Relaxed surfaces of Nb3AsSi5 (C2)

Miller indices refer to the conventional cell with roughly a = 4.8 Å, b = 8.4 Å, c = 6.6 Å, beta = 90.4°. A slab's termination, or an adsorbate's site, needn't be the most stable one. Unless it was free, the lattice is the bulk crystal's, which may come from another functional.

A (001) slab (2 As, 6 Nb and 10 Si atoms), relaxed in r2SCAN+rVV10 with the first 6 atoms held:
18
Lattice="4.8125 0 0 2.4062 4.1709 0 0 0 25.8031" pbc="T T F"
Si 1.181 0.634 11.738
Nb 3.589 2.08 11.805
Si 6.05 3.488 11.792
Nb 2.384 0.005 13.998
As 4.79 1.323 13.998
Si 2.384 2.841 13.998
As 5.543 1.764 6.767
Si 2.781 2.656 7.479
Nb 4.888 4.139 7.523
Si 3.672 0.657 9.623
Nb 5.994 2.063 9.584
Si 3.532 3.504 9.604
Nb 5.99 2.093 16.152
Si 3.509 3.511 16.238
Si 3.606 0.619 16.296
Nb 3.585 2.088 18.331
Si 1.218 0.72 18.415
Si 5.962 3.422 18.449

A (20-1) slab (5 As, 15 Nb and 25 Si atoms), relaxed in r2SCAN+rVV10:
45
Lattice="8.1697 0 0 3.9109 7.1728 0 0 0 24.6054" pbc="T T F"
As 7.677 2.692 7.314
Si 4.369 3.368 7.528
Si 10.952 5.734 7.502
Nb 5.724 0.978 7.59
Si 5.87 5.313 7.591
Nb 0.641 0.405 7.89
Si 3.188 1.203 8.032
Si 8.508 5.9 8.064
Nb 9.946 3.478 8.228
Si 5.619 2.58 9.631
Nb 4.246 4.957 9.73
Si 7.107 0.155 9.766
Si 8.863 1.977 10.022
Nb 7.454 4.45 9.982
As 6.005 6.865 9.974
Si 3.189 2.636 10.314
Nb 4.597 0.291 10.432
Si 9.936 5.165 10.39
Nb 7.08 1.798 11.934
Si 5.685 4.166 11.959
Si 4.168 6.6 11.953
Nb 2.105 1.253 12.303
As 8.823 3.698 12.303
Si 7.473 5.971 12.303
Si 9.914 6.677 12.646
Si 4.592 2.001 12.653
Nb 3.155 4.319 12.672
Si 7.002 3.423 14.215
Nb 5.668 5.777 14.174
Si 8.541 0.963 14.292
As 3.48 0.515 14.631
Si 2.145 2.838 14.583
Nb 8.818 5.26 14.624
Si 4.585 3.508 14.839
Nb 5.997 1.147 14.876
Si 11.338 5.975 14.975
Nb 8.478 2.607 16.377
Si 7.04 5.029 16.542
Si 1.63 0.278 16.574
Nb 3.55 2.132 16.715
Nb 4.524 5.117 17.015
Si 8.819 7.064 17.015
Si 7.334 0.277 17.078
Si 6.016 2.803 17.103
As 10.255 4.223 17.292

A (201) slab (5 As, 15 Nb and 25 Si atoms), relaxed in r2SCAN+rVV10:
45
Lattice="8.183 0 0 -3.9311 7.1769 0 0 0 24.6578" pbc="T T F"
Si -2.112 6.881 7.443
Si 3.228 2.276 7.545
As 0.684 2.671 7.57
Nb 4.599 4.565 7.59
Si 2.13 5.333 7.714
Nb 7.528 0.381 7.927
Si 5.642 2.245 8.154
Si -1.144 4.738 8.157
Nb 0.307 7.116 8.292
Si 3.18 3.758 9.606
Nb 1.759 1.383 9.699
Si 4.705 6.188 9.753
Si -0.756 2.019 9.984
Nb 0.664 4.422 9.994
As 2.175 6.88 10.076
Si 4.271 1.611 10.375
Nb 5.671 3.913 10.479
Si -1.111 6.296 10.491
Si 0.352 0.581 11.909
Si 1.836 3.025 11.956
Nb 3.178 5.392 11.966
Nb 6.044 1.276 12.329
As -0.694 3.714 12.329
Si 0.657 5.995 12.329
Nb 2.849 0.739 12.692
Si 4.239 3.127 12.748
Si -2.514 5.602 12.702
Nb 0.353 2.216 14.178
Si 1.77 4.589 14.167
Si 3.259 7.059 14.283
As 4.635 0.575 14.581
Si 6.032 2.846 14.674
Nb -0.725 5.245 14.664
Si 2.813 2.461 14.905
Nb 4.266 4.746 14.958
Si -2.516 7.133 15.051
Nb 1.809 6.227 16.366
Si 7.087 1.389 16.504
Si 0.42 3.811 16.5
Nb 4.547 2.147 16.731
Si -0.632 6.969 16.944
Nb 1.441 1.588 17.068
As -2.271 4.421 17.087
Si 4.344 6.464 17.112
Si 2.765 3.992 17.215

A (13-1) slab (5 As, 15 Nb and 25 Si atoms), relaxed in r2SCAN+rVV10 with the first 13 atoms held:
45
Lattice="8.1615 0 0 -3.9248 7.1803 0 0 0 24.6771" pbc="T T F"
Nb 0.344 2.219 10.452
Si 3.19 7.038 10.497
As -2.513 5.575 11.917
Nb 2.824 0.746 11.976
Si 4.237 3.107 12.021
Si 5.36 0.093 12.283
Si 6.695 2.433 12.334
Nb -0.032 4.879 12.35
Si 0.288 0.667 12.692
Nb 3.168 5.391 12.716
Si 1.778 3.03 12.76
As 4.237 1.566 14.18
Nb 5.649 3.917 14.239
As 4.194 6.481 7.273
Si 2.84 3.812 7.494
Nb 1.432 1.575 7.62
Si 3.903 0.722 7.737
Si 5.4 3.45 7.751
Nb -1.513 5.75 7.917
Si 7.126 1.532 8.146
Si 0.389 3.915 8.106
Nb 1.807 6.178 8.267
As 2.846 2.422 9.635
Nb 4.222 4.79 9.706
Si -2.547 7.125 9.762
Si -1.375 4.109 9.947
Nb 5.342 1.716 10.014
Si -0.078 6.446 10.061
Si 1.656 4.666 10.386
Si -1.103 6.228 14.333
Si 0.022 3.309 14.629
Si 1.361 5.585 14.588
Nb 6.711 0.913 14.664
Nb 1.757 1.375 14.923
Si 3.125 3.821 14.916
Si 4.585 6.214 15.049
Nb 0.259 7.114 16.382
Si 5.648 2.239 16.692
As -1.044 4.804 16.697
Nb 1.447 4.021 16.767
Si 2.697 6.339 16.848
Si 0.051 1.813 16.927
Nb 4.576 4.542 17.063
Si -2.388 7.012 17.144
Si 3.193 2.164 17.228

A (131) slab (5 As, 15 Nb and 25 Si atoms), relaxed in r2SCAN+rVV10 with the first 12 atoms held:
45
Lattice="8.1697 0 0 -3.9341 7.1809 0 0 0 24.6994" pbc="T T F"
Si 3.58 1.961 10.527
Nb 4.964 4.339 10.482
Si 6.06 0.43 11.912
Nb -0.725 2.87 11.981
Si 0.691 5.216 12.017
Si 1.792 2.24 12.349
Si 3.106 4.592 12.335
Nb -3.569 6.97 12.356
Nb 3.559 0.33 12.742
As 4.934 2.703 12.684
Si -1.758 5.133 12.788
Si 0.721 3.601 14.173
Si 4.625 1.179 7.494
Nb 6.04 3.683 7.624
Si -0.671 5.957 7.563
Si 0.34 2.941 7.83
Si 1.813 5.653 7.758
Nb 7.103 0.696 7.93
As 3.483 3.477 7.924
Si -3.134 6.037 8.115
Nb 2.173 1.138 8.321
Si -0.672 4.435 9.635
Si 6.005 2.044 9.783
Nb 0.664 6.872 9.801
Nb 1.83 3.816 10.03
Si 3.212 6.25 10.013
Si 0.261 1.416 10.088
As -1.864 6.695 10.399
Nb 2.094 6.048 14.237
Si 7.455 1.171 14.307
Si 1.711 0.568 14.602
Nb 3.191 3.004 14.68
Si 4.627 5.43 14.657
As -0.397 5.854 14.914
Nb -1.753 3.487 15
Si 5.018 1.17 15.132
Nb 0.627 2.049 16.407
Si 3.552 6.837 16.526
Si 2.09 4.437 16.565
Nb -2.096 6.125 16.773
Si 3.057 1.278 16.859
Si 4.63 3.99 16.894
Nb 1.007 6.666 17.085
As 6.284 1.819 17.338
Si -0.235 4.313 17.298

A (11-1) slab (3 As, 9 Nb and 15 Si atoms), relaxed in r2SCAN+rVV10 with the first 9 atoms held:
27
Lattice="4.8152 0 0 -2.3936 7.8026 0 0 0 24.765" pbc="T T F"
Si -0.013 1.856 10.92
As 1.152 4.785 11.437
Nb 1.207 7.396 11.472
Nb 2.408 2.575 12.042
Si 1.145 0.376 12.591
Nb -1.192 5.543 12.644
Si -0.046 3.242 13.23
Si 3.646 1.062 13.786
Si 1.264 6.297 13.845
Si -0.098 7.44 7.522
As 3.779 2.604 7.784
Nb -1.227 5.15 8.079
Nb -0.038 0.352 8.585
Si 1.148 5.918 8.906
Nb 1.199 3.325 9.164
Si 2.364 1.038 9.594
Si -1.127 4.072 10.344
Si -1.125 6.654 10.262
Si 2.423 4.075 14.529
Nb 1.221 1.807 14.872
As -1.235 7.026 15.101
Nb -0.028 4.752 15.562
Nb 1.205 7.796 16.141
Si 3.608 2.522 16.208
Si 2.308 5.347 16.717
Si 1.141 3.065 17.219
Si 1.166 0.709 17.385

A (111) slab (6 As, 18 Nb and 30 Si atoms), relaxed in r2SCAN+rVV10 with the first 22 atoms held:
54
Lattice="8.188 0 0 -2.8417 9.2017 0 0 0 25.3816" pbc="T T F"
As 5.346 0.44 10.911
Si -0.307 1.218 10.95
As 3.925 5.04 10.911
Si -1.728 5.819 10.95
Si 1.401 2.957 11.566
Si -0.02 7.558 11.566
Nb 3.925 2.454 12.115
Si 6.45 3.198 12.084
Nb 2.505 7.055 12.115
Si 5.029 7.799 12.084
Nb 1.444 0.437 12.699
Nb 0.023 5.038 12.699
Nb 6.407 0.709 13.283
Si 2.505 4.484 13.312
Nb 4.986 5.31 13.283
Si 1.084 9.085 13.312
Si -0.03 2.55 13.811
Si -1.451 7.151 13.811
As 2.505 2.079 14.432
As 1.084 6.68 14.432
Si 5.039 2.857 14.471
Si 3.618 7.458 14.471
As 5.387 7.892 7.326
Si -0.63 8.897 7.581
Si 4.252 1.291 8.111
Si 2.763 5.883 8.144
Si 1.058 1.639 8.537
Si -0.378 6.175 8.62
Nb 6.793 0.757 8.676
Nb 5.352 5.491 8.655
Nb 2.886 3.409 9.236
Nb 1.374 7.999 9.159
Si 5.41 2.899 9.516
Si 3.907 7.458 9.644
Nb -0.347 3.654 9.801
Nb -1.82 8.272 9.835
Si 2.811 0.934 10.214
Si 1.397 5.503 10.183
Si 6.746 4.627 15.125
Si 8.167 0.009 15.209
Nb 1.067 4.082 15.579
Si 3.592 4.846 15.628
Nb -0.334 8.675 15.588
Si 5.013 0.242 15.778
Nb 5.348 6.67 16.161
Nb 6.832 2.141 16.282
Nb 3.568 2.365 16.716
Nb 2.184 6.898 16.724
Si 1.109 1.534 16.823
Si -0.375 6.161 16.907
Si 5.346 4.194 17.215
Si 3.97 8.777 17.236
Si 2.401 4.44 17.86
As -0.082 4.01 18.038

A (100) slab (10 As, 30 Nb and 50 Si atoms), relaxed in r2SCAN+rVV10:
90
Lattice="8.3419 0 0 0 13.2161 0 0 0 26.8111" pbc="T T F"
As 6.977 13.178 7.246
Si 1.423 0.009 7.404
Nb 4.202 0.01 7.525
Si 0.714 11.045 8.515
Si 3.571 10.983 8.537
Si 4.83 2.211 8.624
Si 7.639 2.202 8.565
Si 0.637 4.321 8.597
Si 3.612 4.333 8.613
Nb 2.092 2.191 8.743
Nb 6.28 4.347 8.734
Si 4.816 8.875 8.675
Si 7.687 8.907 8.654
Nb 6.269 11.089 8.72
Nb 2.082 8.909 8.766
As 2.727 6.5 9.483
Si 5.651 6.742 9.469
Nb 8.328 0.01 9.789
Si 5.498 0.068 9.782
Nb 0.014 6.617 9.779
As 2.862 13.181 9.792
Si 4.848 4.421 10.897
Si 3.525 8.885 10.943
Si 4.827 11.034 10.937
Si 3.559 2.267 10.972
Si 7.721 4.332 10.977
Nb 2.084 4.412 10.995
Si 0.666 8.848 11.046
Nb 6.252 8.839 11.023
Si 7.699 10.986 11.006
Nb 2.066 11.053 11.043
Si 0.678 2.202 11.062
Nb 6.263 2.198 11.061
Si 1.346 6.637 12.128
Nb 4.166 6.624 12.138
As 7.004 6.608 12.127
Si 1.321 0.022 12.252
Nb 4.167 0.02 12.26
As 7.017 0.011 12.255
Si 0.676 4.428 13.329
Nb 2.095 2.226 13.41
Si 7.719 2.275 13.426
Si 3.548 4.374 13.385
Nb 6.266 4.423 13.401
Nb 2.081 8.836 13.393
Si 4.83 8.834 13.431
Si 7.706 8.88 13.384
Si 0.659 11.031 13.38
Si 3.535 10.986 13.427
Nb 6.251 11.029 13.418
Si 4.847 2.221 13.482
As 2.846 6.638 14.557
Si 5.492 6.627 14.559
Nb 8.338 6.629 14.551
As 2.833 0.041 14.684
Si 5.517 0.012 14.683
Nb 8.337 0.025 14.673
Si 4.849 4.447 15.749
Nb 2.092 4.451 15.75
Nb 6.255 2.237 15.816
Si 3.55 2.317 15.834
Si 7.73 4.383 15.839
Nb 6.237 8.812 15.768
Si 3.528 8.879 15.805
Nb 2.081 11.026 15.788
Si 4.837 11.017 15.766
Si 0.678 2.228 15.914
Si 0.656 8.831 15.874
Si 7.696 10.981 15.868
Nb 4.185 0.032 17.033
Si 1.327 6.581 17.029
Nb 4.157 6.639 17.022
As 7.033 6.684 17.019
As 6.898 0.149 17.328
Si 1.481 13.123 17.342
Nb 6.253 10.957 18.045
Nb 2.109 2.302 18.077
Nb 6.263 4.458 18.068
Nb 2.098 8.776 18.091
Si 0.645 10.99 18.136
Si 4.808 2.328 18.214
Si 7.783 2.316 18.198
Si 0.659 4.439 18.187
Si 3.468 4.447 18.246
Si 3.516 10.959 18.157
Si 4.885 8.82 18.296
Si 7.742 8.883 18.274
Nb 0.031 6.639 19.286
Si 5.594 6.64 19.407
As 2.806 6.687 19.565

A (112) slab (4 As, 12 Nb and 20 Si atoms), relaxed in r2SCAN+rVV10 with the first 14 atoms held:
36
Lattice="4.8152 0 0 0.0057 10.6535 0 0 0 25.1615" pbc="T T F"
As 3.568 0.326 10.837
Nb 1.213 3.843 10.851
Nb 2.425 6.869 11.292
Si 3.572 2.815 11.75
Nb 1.229 9.861 11.721
Si 4.786 5.76 12.083
Si 1.258 1.701 12.561
Si 3.686 8.749 12.6
Si 2.414 4.636 13.04
Nb 3.623 0.573 13.437
As 1.169 7.709 13.423
Nb 0.02 3.599 13.877
Nb 3.64 6.591 14.307
Si 1.173 10.199 14.335
Si 1.204 7.971 7.587
Si 2.369 0.488 7.947
As 1.31 3.682 8.161
Nb 3.622 7.187 8.375
Nb 0.021 10.096 8.774
Si 1.19 5.977 9.031
Nb 3.62 2.51 9.196
Si 2.385 9.112 9.381
Si 1.24 1.442 9.87
Si 3.679 4.998 9.876
Si 0.032 7.867 10.478
Si 2.421 2.533 14.659
Si 3.686 9.125 15.104
Si 1.26 5.459 15.346
Si 0.006 1.299 15.673
Nb 1.248 7.98 15.96
As 3.658 4.441 16.201
Nb 2.403 0.311 16.408
Nb 1.216 3.213 16.768
Si 3.659 7.544 16.941
Si 4.758 9.962 17.213
Si 3.686 2.273 17.589
